Relaxed crystal structures

Mg3Al14O24 (Cm), relaxed in r2SCAN+rVV10:
{"group": "Cm", "cell": {"a": 18.537, "b": 5.67, "c": 8.003, "beta": 114.61}, "sites": [["Mg", "2a", 0, 0, 0], ["Mg", "2a", 0.1722, 0, 0.4172], ["Mg", "2a", 0.5066, 0, 0.7552], ["Al", "2a", 0.0914, 0, 0.7108], ["Al", "2a", 0.3333, 0, 0.3388], ["Al", "2a", 0.4164, 0, 0.0467], ["Al", "2a", 0.5878, 0, 0.2076], ["Al", "2a", 0.668, 0, 0.6719], ["Al", "2a", 0.7519, 0, 0.3738], ["Al", "2a", 0.8394, 0, 0.0853], ["Al", "2a", 0.9195, 0, 0.5452], ["Al", "4b", 0.0039, 0.2482, 0.3805], ["Al", "4b", 0.1732, 0.2453, 0.0376], ["Al", "4b", 0.3336, 0.242, 0.723], ["O", "2a", 0.0772, 0, 0.4619], ["O", "2a", 0.0963, 0, 0.9532], ["O", "2a", 0.2468, 0, 0.1355], ["O", "2a", 0.2665, 0, 0.6333], ["O", "2a", 0.4133, 0, 0.8077], ["O", "2a", 0.4235, 0, 0.2993], ["O", "2a", 0.5816, 0, 0.4525], ["O", "2a", 0.5979, 0, 0.9871], ["O", "2a", 0.7516, 0, 0.1269], ["O", "2a", 0.7556, 0, 0.6236], ["O", "2a", 0.9064, 0, 0.761], ["O", "2a", 0.9241, 0, 0.3051], ["O", "4b", 0.0005, 0.2218, 0.6085], ["O", "4b", 0.0049, 0.2796, 0.1507], ["O", "4b", 0.1617, 0.2516, 0.7939], ["O", "4b", 0.171, 0.2804, 0.279], ["O", "4b", 0.3358, 0.2705, 0.4621], ["O", "4b", 0.3467, 0.2525, 0.9654]]}

TiFeCoAl (F-43m), relaxed in r2SCAN+rVV10:
{"group": "F-43m", "cell": {"a": 5.748}, "sites": [["Ti", "4a", 0, 0, 0], ["Fe", "4c", 0.25, 0.25, 0.25], ["Co", "4d", 0.75, 0.75, 0.75], ["Al", "4b", 0.5, 0.5, 0.5]]}

SrAl2O4 (P21), relaxed in r2SCAN+rVV10:
{"group": "P2_1", "cell": {"a": 5.154, "b": 8.771, "c": 8.397, "beta": 93.52}, "sites": [["Sr", "2a", 0.1973, 0, 0.0319], ["Sr", "2a", 0.2511, 0.9925, 0.492], ["Al", "2a", 0.1965, 0.3234, 0.321], ["Al", "2a", 0.2227, 0.3263, 0.7091], ["Al", "2a", 0.27, 0.6557, 0.2002], ["Al", "2a", 0.2909, 0.6634, 0.8094], ["O", "2a", 0.0627, 0.2022, 0.833], ["O", "2a", 0.1034, 0.8308, 0.792], ["O", "2a", 0.1017, 0.5118, 0.7304], ["O", "2a", 0.1148, 0.2735, 0.5146], ["O", "2a", 0.3389, 0.5042, 0.3309], ["O", "2a", 0.355, 0.6054, 0.0083], ["O", "2a", 0.4047, 0.1774, 0.2685], ["O", "2a", 0.4361, 0.8234, 0.2643]]}

SrLaAl3O7 (Cmm2), relaxed in r2SCAN+rVV10:
{"group": "Cmm2", "cell": {"a": 11.09, "b": 11.178, "c": 5.21}, "sites": [["Sr", "4d", 0.1609, 0, 0], ["La", "4e", 0, 0.3364, 0.0159], ["Al", "4c", 0.25, 0.25, 0.5089], ["Al", "4d", 0.3566, 0, 0.5462], ["Al", "4e", 0, 0.1431, 0.4707], ["O", "2a", 0, 0, 0.3451], ["O", "2b", 0, 0.5, 0.6892], ["O", "4d", 0.3662, 0, 0.2135], ["O", "4e", 0, 0.1492, 0.8022], ["O", "8f", 0.124, 0.2133, 0.3171], ["O", "8f", 0.208, 0.374, 0.6963]]}

SrAl2Sb2O7 (R32), relaxed in r2SCAN+rVV10:
{"group": "R32", "cell": {"a": 5.339, "c": 23.178}, "sites": [["Sr", "3a", 0, 0, 0], ["Al", "6c", 0, 0, 0.4258], ["Sb", "6c", 0, 0, 0.2208], ["O", "3b", 0, 0, 0.5], ["O", "18f", -0.0012, 0.614, 0.0671]]}

SrAl2Sb2O7 (R-3), relaxed in r2SCAN+rVV10:
{"group": "R-3", "cell": {"a": 5.363, "c": 22.869}, "sites": [["Sr", "3a", 0, 0, 0], ["Al", "6c", 0, 0, 0.4249], ["Sb", "6c", 0, 0, 0.2216], ["O", "3b", 0, 0, 0.5], ["O", "18f", -0.0011, 0.6119, 0.0658]]}
